Relaxed crystal structures

ZrTe4 (P21/m), relaxed in r2SCAN:
{"group": "P2_1/m", "cell": {"a": 9.972, "b": 4.036, "c": 9.044, "beta": 100.28}, "sites": [["Zr", "2e", 0.1886, 0.25, 0.1635], ["Te", "2e", 0.8758, 0.25, 0.0809], ["Te", "2e", 0.8783, 0.25, 0.6164], ["Te", "2e", 0.6195, 0.25, 0.6775], ["Te", "2e", 0.3953, 0.25, 0.951]]}
